Relaxed surfaces of KLuO2 (R-3m)

Miller indices refer to the conventional cell with roughly a = 3.4 Å, c = 18.3 Å. A slab's termination, or an adsorbate's site, needn't be the most stable one. Unless it was free, the lattice is the bulk crystal's, which may come from another functional.

A (0001) slab (8 K, 8 Lu and 16 O atoms), relaxed in r2SCAN+rVV10 with the first 10 atoms held:
32
Lattice="3.3675 0 0 0 5.8327 0 0 0 40.1409" pbc="T T F"
Lu 0 0 16.998
Lu 1.684 2.916 16.998
O 0 1.944 18.142
O 1.684 4.861 18.142
K 1.684 0.972 20.07
K 0 3.888 20.07
O 0 0 21.999
O 1.684 2.916 21.999
Lu 0 1.944 23.143
Lu 1.684 4.861 23.143
K 0 0.109 8.067
O 1.684 4.928 9.682
O 0 1.89 9.79
Lu 0 3.866 10.785
Lu 1.684 0.983 10.929
O 1.684 2.951 11.97
O 0 5.801 12.02
K 0 1.959 13.939
K 1.684 4.844 13.917
O 1.684 0.975 15.86
O 0 3.886 15.867
O 1.684 0.975 24.274
O 0 3.886 24.281
K 0 0.017 26.223
K 1.684 2.901 26.202
O 1.684 4.892 28.12
O 0 1.91 28.171
Lu 0 3.877 29.212
Lu 1.684 0.995 29.356
O 1.684 2.97 30.351
O 0 5.765 30.459
K 1.684 4.751 32.074
